Relaxed point defects in InLiMgCd3O6 (C2)

Each is one defect in a periodic cell, named by the atoms that it adds and removes. Nearby atoms may have rearranged, and its site needn't be the most stable one. Unless it was free, the lattice is the bulk crystal's, which may come from another functional.

One O vacancy (Cd18In6Li6Mg6O35, charge +2), loosely relaxed in r2SCAN:
71
Lattice="0 -9.5945 0 6.4636 -4.7972 5.2934 -3.68 0 10.5647" pbc="T T T"
O 1.115 -8.122 1.23
O 0.93 -4.758 1.168
O 0.914 -1.623 1.217
Cd -0.892 -4.834 2.623
Cd 1.842 -3.185 2.646
Cd 1.768 -9.679 2.735
Cd 1.843 -6.411 2.652
O 2.736 -8.081 4.037
O 2.868 -11.204 4.052
O -0.036 -9.516 4.111
O 0.08 -6.431 4.088
O 2.786 -4.733 4.093
O -0.026 -3.231 4.081
Li -1.704 -6.413 5.236
Li 6.41 -11.139 5.288
In 3.697 -9.576 5.305
Mg 0.917 -8.011 5.3
Li 3.734 -6.349 5.325
In 0.943 -4.786 5.279
Mg -1.793 -3.197 5.258
Mg 3.717 -3.231 5.313
Li 0.878 -1.621 5.312
O 4.575 -11.22 6.474
O 1.866 -9.513 6.504
O -0.872 -8.032 6.5
O 4.699 -8.029 6.468
O 1.791 -6.425 6.488
O -0.91 -4.724 6.464
O 4.66 -4.725 6.516
O 1.918 -3.24 6.485
O -1.006 -1.631 6.488
Cd 5.539 -12.74 7.946
Cd 2.777 -11.22 7.911
Cd 0.006 -9.637 7.932
Cd 2.793 -7.927 7.906
Cd 0.025 -6.398 7.911
Cd 5.539 -6.416 7.936
Cd -2.751 -4.82 7.906
Cd 2.783 -4.831 7.95
Cd 0.015 -3.155 7.913
O 3.744 -9.505 9.327
O -1.786 -6.383 9.313
O 3.624 -12.811 9.397
O 0.974 -11.188 9.418
O -1.795 -9.523 9.421
O 3.75 -6.434 9.384
O 0.901 -4.728 9.373
O -1.897 -3.233 9.359
O 0.82 -8.106 9.494
Mg -1.017 -7.855 10.442
Li -1.048 -1.787 10.411
In 1.993 -9.599 10.477
In -3.648 -9.593 10.587
Li 1.832 -6.424 10.579
In -0.917 -4.778 10.567
In 4.597 -4.783 10.578
Mg -3.679 -3.208 10.56
Mg 1.834 -3.207 10.577
O 2.586 -11.167 11.806
O 2.74 -8.076 11.785
O -0.063 -6.487 11.764
O 2.774 -4.71 11.795
O 0.051 -3.23 11.777
Cd 3.707 -12.753 13.201
Cd 3.705 -6.394 13.206
Cd 0.936 -4.834 13.224
Cd 0.964 -11.275 13.296
Cd 0.945 -7.891 13.259
O 1.811 -9.504 14.599
O 1.849 -12.841 14.692
O 1.96 -6.404 14.661

One O vacancy (Cd18In6Li6Mg6O35), relaxed in r2SCAN:
71
Lattice="0 -9.5945 0 6.4636 -4.7972 5.2934 -3.68 0 10.5647" pbc="T T T"
In -0.011 -9.577 0.04
O 0.973 -7.984 1.191
O 0.934 -4.672 1.207
Cd 1.768 -9.733 2.573
Cd 1.785 -3.041 2.591
Cd -0.747 -1.603 2.561
Cd -0.925 -7.949 2.657
Cd 1.834 -6.398 2.65
Cd -0.921 -4.832 2.653
O 2.689 -8.101 4.031
O 2.734 -4.69 4.036
O 2.863 -11.24 4.129
O -0.024 -9.472 4.139
O 0.062 -6.415 4.096
O -0.077 -3.265 4.127
Li 6.439 -11.242 5.283
In 3.662 -9.6 5.283
Mg 0.925 -8.006 5.281
Li -1.84 -6.402 5.286
Li 3.695 -6.392 5.318
In 0.927 -4.781 5.281
Mg -1.829 -3.199 5.272
Mg 3.682 -3.207 5.285
Li 0.924 -1.602 5.295
O 4.563 -11.209 6.499
O 1.864 -9.51 6.515
O 4.696 -8.054 6.457
O -0.875 -8.029 6.51
O 1.8 -6.424 6.462
O -0.907 -4.731 6.51
O 4.597 -4.704 6.486
O 1.906 -3.245 6.494
O -0.99 -1.618 6.507
Cd 2.778 -11.206 7.933
Cd 0.011 -9.62 7.926
Cd -2.762 -7.956 7.933
Cd 2.805 -7.931 7.927
Cd 0.023 -6.407 7.925
Cd -2.749 -4.843 7.908
Cd 2.791 -4.844 7.934
Cd 0.01 -3.156 7.919
O 3.855 -6.418 9.303
O 3.628 -12.829 9.391
O 0.985 -11.218 9.373
O -1.853 -9.548 9.409
O 3.678 -9.522 9.377
O 0.878 -8.029 9.379
O -1.768 -6.414 9.367
O 0.921 -4.724 9.369
O -1.92 -3.221 9.417
Li -0.703 -11.203 10.458
In 4.623 -14.385 10.573
In 1.864 -9.574 10.574
Mg -0.912 -8.003 10.573
Li 1.842 -6.393 10.589
In -0.914 -4.782 10.576
Mg 1.872 -3.216 10.575
O 2.704 -11.218 11.778
O 0.022 -9.523 11.757
O 2.841 -8.027 11.771
O -0.05 -6.41 11.778
O 2.788 -4.742 11.779
O 0.07 -3.231 11.751
Cd 0.915 -11.216 13.207
Cd 0.909 -7.955 13.204
Cd 3.697 -6.407 13.233
Cd 0.922 -4.839 13.223
O 1.832 -9.568 14.617
O 1.813 -12.867 14.658
O 1.958 -6.458 14.723
Mg 2.709 -8.152 15.768

One O vacancy (Cd18In6Li6Mg6O35, charge +1, atomic moments summing to 0.6 μB), loosely relaxed in r2SCAN:
71
Lattice="0 -9.5945 0 6.4636 -4.7972 5.2934 -3.68 0 10.5647" pbc="T T T"
O 0.973 -8.049 1.205
O 0.932 -4.639 1.222
Cd 1.818 -9.66 2.64
Cd 1.842 -6.396 2.649
Cd 1.828 -3.105 2.646
Cd -0.836 -1.609 2.618
O 2.826 -11.219 4.088
O -0.012 -9.511 4.088
O 2.716 -8.062 4.066
O 0.077 -6.417 4.082
O 2.758 -4.706 4.064
O -0.052 -3.244 4.093
In 6.43 -14.329 5.272
Li 6.422 -11.246 5.258
In 3.674 -9.59 5.294
Mg 0.934 -8.001 5.291
Li 3.711 -6.398 5.326
In 0.935 -4.789 5.291
Mg -1.839 -3.2 5.278
Mg 3.678 -3.206 5.285
Li 0.924 -1.603 5.301
O 4.559 -11.218 6.479
O 1.873 -9.513 6.502
O -0.861 -8.043 6.487
O 4.727 -8.029 6.475
O 1.796 -6.421 6.485
O 4.653 -4.751 6.503
O -0.901 -4.721 6.491
O 1.925 -3.249 6.489
O -0.983 -1.619 6.497
Cd 5.529 -12.739 7.95
Cd 2.779 -11.204 7.931
Cd 0.011 -9.626 7.92
Cd 5.536 -9.636 7.943
Cd -2.754 -7.948 7.915
Cd 2.786 -7.937 7.935
Cd 0.014 -6.41 7.931
Cd -2.747 -4.847 7.901
Cd 2.776 -4.845 7.94
Cd 0.012 -3.155 7.916
Cd -2.757 -1.612 7.931
O 3.813 -6.42 9.337
O 3.638 -12.84 9.379
O 0.993 -11.217 9.365
O -1.865 -9.554 9.413
O 3.684 -9.516 9.368
O 0.864 -8.043 9.378
O -1.783 -6.421 9.374
O 0.908 -4.72 9.373
O -1.925 -3.225 9.41
Li -0.696 -11.197 10.444
Li 4.622 -11.197 10.573
In 1.863 -9.576 10.573
Mg -0.91 -8.013 10.57
Li 1.832 -6.393 10.588
In -0.921 -4.78 10.576
In 4.617 -4.796 10.577
Mg 1.868 -3.213 10.57
O 2.711 -11.217 11.767
O -0.001 -9.538 11.767
O 2.828 -8.034 11.782
O -0.064 -6.413 11.783
O 2.781 -4.731 11.791
O 0.043 -3.219 11.759
Cd 0.925 -11.21 13.193
Cd 0.922 -7.946 13.2
Cd 0.925 -4.838 13.208
O 1.788 -12.84 14.645
O 1.816 -9.565 14.616
O 1.981 -6.447 14.736
Mg 2.709 -8.159 15.751

One O vacancy (Cd18In6Li6Mg6O35, charge +2), relaxed in HSE06:
71
Lattice="0 -9.5945 0 6.4636 -4.7972 5.2934 -3.68 0 10.5647" pbc="T T T"
O 0.93 -4.74 1.21
O 0.859 -1.536 1.239
Cd 1.866 -9.708 2.697
Cd 1.893 -6.339 2.73
Cd 1.85 -3.17 2.652
Cd -0.921 -1.613 2.658
O -0.017 -9.48 4.031
O 2.68 -8.089 4.024
O 0.118 -6.423 4.036
O 2.88 -11.236 4.087
O 2.799 -4.728 4.118
O -0.023 -3.248 4.085
Mg 3.724 -12.793 5.31
In -1.843 -9.588 5.297
In 3.693 -9.582 5.294
Mg 0.928 -8.019 5.284
Li 3.651 -6.436 5.296
In 0.942 -4.771 5.304
Mg -1.833 -3.224 5.274
Li 0.953 -1.639 5.329
O 4.597 -11.208 6.511
O 1.881 -9.535 6.471
O -0.857 -8.06 6.488
O 4.673 -8.015 6.458
O 1.799 -6.411 6.476
O -0.889 -4.732 6.484
O 4.746 -4.649 6.544
O 1.934 -3.253 6.51
O -0.98 -1.613 6.501
Cd 2.761 -11.199 7.929
Cd 0.018 -9.646 7.906
Cd 5.539 -9.605 7.932
Cd -2.756 -7.953 7.937
Cd 2.795 -7.956 7.913
Cd 0.006 -6.402 7.9
Cd -2.751 -4.833 7.909
Cd 2.76 -4.846 7.944
Cd 0.01 -3.164 7.945
Cd 5.436 -12.699 8.043
O 0.934 -8.059 9.316
O 3.607 -12.856 9.404
O 0.976 -11.203 9.369
O 3.695 -9.542 9.362
O -1.771 -6.442 9.383
O 3.781 -6.408 9.37
O 0.896 -4.751 9.384
O -1.916 -3.245 9.367
O -1.889 -9.434 9.493
Mg -0.719 -7.99 10.431
Li 1.96 -6.385 10.521
Li -0.897 -11.162 10.568
Li 4.583 -11.166 10.609
In 1.873 -9.602 10.561
In -0.935 -4.795 10.562
Mg 1.84 -3.225 10.577
O 2.691 -11.213 11.793
O -0.035 -9.489 11.756
O 2.824 -8.059 11.754
O -0.199 -6.483 11.787
O 2.794 -4.748 11.809
O 0.052 -3.272 11.786
Cd 0.934 -11.225 13.198
Cd 0.929 -7.973 13.178
Cd 3.709 -6.442 13.19
Cd 0.938 -4.828 13.191
O 1.826 -9.537 14.642
O 1.91 -6.459 14.597
O 1.856 -12.828 14.72
Li 2.634 -11.002 15.688
Mg 2.768 -8.04 15.837
In 2.709 -4.897 15.779

One O vacancy (Cd18In6Li6Mg6O35, charge +1, atomic moments summing to 0.6 μB), relaxed in HSE06:
71
Lattice="0 -9.5945 0 6.4636 -4.7972 5.2934 -3.68 0 10.5647" pbc="T T T"
O 0.933 -4.751 1.207
O 0.847 -1.607 1.22
Cd 1.823 -9.614 2.631
Cd 1.841 -3.161 2.643
Cd 1.834 -6.408 2.666
Cd -0.924 -1.625 2.658
O 2.85 -11.205 4.05
O -0.023 -9.523 4.082
O 2.703 -8.06 4.066
O 0.081 -6.422 4.073
O 2.764 -4.733 4.076
O -0.049 -3.257 4.085
In -1.842 -9.585 5.291
In 3.679 -9.586 5.283
Mg 0.921 -8.019 5.291
Mg 6.454 -8.023 5.285
Li 3.653 -6.421 5.294
In 0.932 -4.784 5.287
In 6.423 -4.848 5.271
Mg -1.835 -3.222 5.28
Mg 3.698 -3.209 5.289
Li 0.936 -1.624 5.302
O 4.572 -11.217 6.488
O 1.873 -9.536 6.487
O -0.861 -8.058 6.498
O 4.672 -8.041 6.472
O 1.789 -6.414 6.483
O -0.894 -4.733 6.491
O 4.661 -4.712 6.51
O 1.915 -3.247 6.482
O -0.99 -1.62 6.506
Cd 2.777 -11.214 7.926
Cd 0.018 -9.649 7.91
Cd 5.537 -9.63 7.93
Cd -2.761 -7.953 7.934
Cd 2.793 -7.956 7.913
Cd 0.006 -6.405 7.906
Cd -2.753 -4.837 7.913
Cd 2.768 -4.84 7.93
Cd 0.013 -3.164 7.933
Cd -2.751 -1.631 7.914
Cd 5.528 -12.748 7.961
O 0.927 -8.059 9.326
O 3.64 -12.854 9.371
O 0.99 -11.213 9.366
O 3.69 -9.541 9.365
O -1.764 -6.447 9.387
O 3.768 -6.417 9.376
O 0.907 -4.746 9.372
O -1.902 -3.258 9.365
O -1.869 -9.461 9.452
Mg -0.739 -7.998 10.453
Li 1.958 -6.386 10.527
Li -0.88 -11.185 10.559
Li 4.603 -11.182 10.582
In 1.879 -9.6 10.563
In -0.923 -4.799 10.567
Mg 1.853 -3.227 10.57
O 2.701 -11.218 11.788
O 0.001 -9.501 11.75
O 2.829 -8.056 11.764
O -0.146 -6.467 11.783
O 2.797 -4.74 11.794
O 0.069 -3.272 11.772
Cd 0.919 -11.215 13.187
Cd 0.934 -7.96 13.195
Cd 0.93 -4.834 13.204
O 1.833 -9.532 14.642
O 1.933 -6.426 14.619
O 1.84 -12.83 14.708
Li 2.625 -11.031 15.712

One O vacancy (Cd18In6Li6Mg6O35), loosely relaxed in HSE06:
71
Lattice="0 -9.5945 0 6.4636 -4.7972 5.2934 -3.68 0 10.5647" pbc="T T T"
In -0.002 -9.589 0.046
O 0.94 -4.765 1.211
O 0.852 -1.676 1.208
Cd 1.769 -9.491 2.551
Cd -0.837 -7.989 2.591
Cd 1.78 -6.47 2.603
Cd 1.835 -3.147 2.655
Cd -0.914 -1.622 2.66
O 2.824 -11.169 4.036
O 2.743 -4.732 4.049
O -0.021 -9.564 4.146
O 2.729 -8.025 4.108
O 0.05 -6.407 4.118
O -0.068 -3.259 4.097
Li 0.931 -11.171 5.252
In -1.84 -9.579 5.291
In 3.67 -9.582 5.282
Mg 0.916 -8.014 5.306
Mg 6.455 -8.007 5.298
Li -1.819 -6.407 5.258
Li 3.678 -6.384 5.292
In 0.937 -4.784 5.281
Mg -1.838 -3.21 5.293
Mg 3.681 -3.216 5.289
O 4.548 -11.22 6.483
O 1.872 -9.528 6.511
O 4.681 -8.063 6.497
O -0.87 -8.049 6.519
O 1.77 -6.414 6.501
O 4.593 -4.767 6.485
O -0.892 -4.723 6.506
O 1.904 -3.243 6.477
O -1.01 -1.621 6.53
Cd 2.791 -11.225 7.931
Cd 0.02 -9.644 7.92
Cd 5.539 -9.644 7.939
Cd 2.8 -7.946 7.919
Cd 0.002 -6.406 7.921
Cd -2.752 -4.832 7.919
Cd 2.779 -4.832 7.93
Cd 0.019 -3.153 7.935
Cd -2.757 -1.616 7.944
O 0.933 -8.05 9.337
O 3.669 -12.848 9.356
O 1.012 -11.215 9.369
O -1.849 -9.475 9.431
O 3.69 -9.533 9.377
O -1.767 -6.446 9.406
O 3.769 -6.419 9.382
O 0.917 -4.739 9.368
O -1.892 -3.265 9.371
Mg -0.739 -8.003 10.469
In 1.886 -9.592 10.57
Li 1.924 -6.385 10.558
In -0.909 -4.791 10.576
Mg 1.859 -3.221 10.575
Li -0.911 -1.607 10.581
O 2.701 -11.217 11.799
O 0.036 -9.503 11.754
O 2.829 -8.048 11.783
O -0.094 -6.448 11.779
O 2.798 -4.726 11.79
O 0.079 -3.267 11.773
Cd 3.696 -12.748 13.235
Cd 0.894 -11.203 13.192
Cd 0.937 -7.942 13.219
Cd 0.924 -4.83 13.229
O 1.841 -9.522 14.648
O 1.827 -12.824 14.707
O 1.948 -6.388 14.651
Li 2.647 -11.034 15.718
